Relaxed structures: Pm-3m CoAl(110) on P63/mmc PtSb(10-10)

2 cells of CoAl(110) on 1 of PtSb(10-10), with [1-10] along [1-210]; the film is strained by +4.4% and −2.0% in the plane and +0.2% along its normal. The learned potential PET-MAD placed the film on the substrate, for up to three pairs of terminations. DFT then relaxed up to 6 Å on each side of the interface, with the rest of the substrate held and the rest of the film rigid, and the same atoms of each slab alone.

The interface (12 Al, 12 Co, 8 Pt and 8 Sb atoms), relaxed in r2SCAN+rVV10:
40
Lattice="4.16 0 0 0 5.5203 0 0 0 38.4" pbc="T T F"
Sb 0 1.378 6.771
Pt 2.074 0.005 7.986
Pt 2.078 2.747 7.984
Sb 4.159 4.137 9.027
Sb 2.08 1.378 10.311
Pt 0 2.765 11.475
Pt 4.159 5.516 11.471
Sb 2.08 4.14 12.66
Sb 0 1.38 13.861
Pt 2.079 2.751 14.899
Pt 2.078 0.023 15.232
Sb 4.158 4.045 16.118
Sb 2.072 1.187 17.684
Pt 4.151 2.785 18.364
Pt 4.147 0.244 19.558
Sb 2.068 4.001 19.61
Co 2.063 0.285 21.648
Al 4.144 1.729 21.552
Al 4.144 4.428 21.741
Co 2.063 3.052 21.82
Co 4.143 0.311 23.678
Al 2.063 1.65 23.675
Co 4.144 3.039 23.698
Al 2.063 4.449 23.682
Co 2.063 0.294 25.672
Al 4.143 1.677 25.672
Co 2.063 3.053 25.671
Al 4.143 4.432 25.661
Co 4.143 0.293 27.655
Al 2.063 1.674 27.665
Co 4.143 3.054 27.655
Al 2.063 4.434 27.665
Co 2.064 0.292 29.617
Co 2.064 3.053 29.617
Al 4.142 1.673 29.654
Al 4.142 4.434 29.654
Co 4.143 0.292 31.552
Co 4.143 3.052 31.552
Al 2.062 1.674 31.698
Al 2.062 4.434 31.698

The strained slab of Pm-3m CoAl(110) alone (12 Al and 12 Co atoms), relaxed in r2SCAN+rVV10:
24
Lattice="4.16 0 0 0 5.5203 0 0 0 24" pbc="T T F"
Al 4.138 1.676 6.933
Al 4.138 4.436 6.933
Co 2.058 0.295 7.105
Co 2.058 3.056 7.105
Co 4.138 0.295 9.028
Al 2.058 1.675 9.005
Co 4.138 3.055 9.028
Al 2.058 4.436 9.005
Co 2.058 0.295 11.008
Al 4.138 1.675 10.998
Co 2.058 3.055 11.008
Al 4.138 4.436 10.998
Co 4.139 0.295 12.989
Al 2.058 1.675 12.999
Co 4.139 3.055 12.989
Al 2.058 4.436 12.999
Co 2.059 0.294 14.951
Al 4.137 1.675 14.988
Co 2.059 3.054 14.951
Al 4.137 4.435 14.988
Co 4.139 0.294 16.886
Co 4.139 3.054 16.886
Al 2.058 1.676 17.032
Al 2.058 4.436 17.032
